Relaxed structures: Ta4AlGe

One point defect at a time was put into Ta4AlGe: Ta-on-Ge antisite; Ta vacancy. The perfect cell has 24 atoms. Its lattice was held, and the atoms relaxed.

A neutral Ta-on-Ge antisite in Ta4AlGe (I422), 24-atom cell, relaxed in r2SCAN:
{"group": "I422", "cell": {"a": 8.892, "c": 10.225}, "sites": [["Al", "4c", 0, 0.5, 0], ["Al", "4e", 0, 0, 0.2547], ["Ge", "2b", 0, 0, 0.5], ["Ge", "4d", 0, 0.5, 0.25], ["Ta", "2a", 0, 0, 0], ["Ta", "16k", 0.0921, 0.2516, 0.87], ["Ta", "16k", 0.0941, 0.2518, 0.3791]]}

A neutral Ta-on-Ge antisite in Ta4AlGe (I422), 24-atom cell, relaxed in PBEsol:
{"group": "I422", "cell": {"a": 8.839, "c": 10.198}, "sites": [["Al", "4c", 0, 0.5, 0], ["Al", "4e", 0, 0, 0.2548], ["Ge", "2b", 0, 0, 0.5], ["Ge", "4d", 0, 0.5, 0.25], ["Ta", "2a", 0, 0, 0], ["Ta", "16k", 0.0924, 0.2512, 0.8704], ["Ta", "16k", 0.0946, 0.2517, 0.379]]}

A neutral Ta vacancy in Ta4AlGe (I422), 24-atom cell, relaxed in r2SCAN:
23
Lattice="0 -6.2872 5.1125 -6.2872 0 5.1125 -6.2872 0 -5.1125" pbc="T T T"
Ta -7.354 -2.203 -1.383
Ta -4.067 -0.975 -1.318
Al -6.302 -6.246 -0.001
Ge -9.428 -3.122 -0.004
Ge -3.212 -3.131 0.002
Al -6.228 -0.22 0.072
Ta -4.119 -5.356 1.251
Ta -7.126 -3.983 1.278
Ta -11.581 -2.15 1.278
Ta -8.5 -0.975 1.305
Ta -2.112 -0.979 1.264
Al -3.364 -3.085 2.484
Ge -6.266 -6.284 2.56
Al -9.389 -3.158 2.557
Ge -6.274 -0.068 2.555
Ta -8.358 -5.28 3.83
Ta -2.137 -5.215 3.839
Ta -11.605 -4.128 3.788
Ta -5.347 -4.21 3.939
Ta -7.272 -2.174 3.881
Ta -4.118 -0.924 3.874
Ta -4.122 -5.256 6.404
Ta -7.32 -4.177 6.391

A neutral Ta vacancy in Ta4AlGe (I422), 24-atom cell, relaxed in PBEsol:
23
Lattice="0 -6.2503 5.0989 -6.2503 0 5.0989 -6.2503 0 -5.0989" pbc="T T T"
Ta -7.314 -2.195 -1.39
Ta -4.032 -0.958 -1.327
Al -6.269 -6.206 -0.001
Ge -9.369 -3.104 -0.004
Ge -3.201 -3.106 0.002
Al -6.181 -0.246 0.077
Ta -4.093 -5.326 1.244
Ta -7.069 -3.944 1.275
Ta -11.519 -2.144 1.275
Ta -8.452 -0.968 1.305
Ta -2.105 -0.972 1.262
Al -3.372 -3.056 2.472
Ge -6.231 -0.076 2.548
Ge -6.229 -6.244 2.553
Al -9.331 -3.143 2.55
Ta -8.304 -5.25 3.828
Ta -2.124 -5.179 3.82
Ta -11.541 -4.102 3.773
Ta -5.32 -4.189 3.939
Ta -7.227 -2.166 3.876
Ta -4.084 -0.907 3.876
Ta -4.097 -5.23 6.387
Ta -7.28 -4.155 6.374
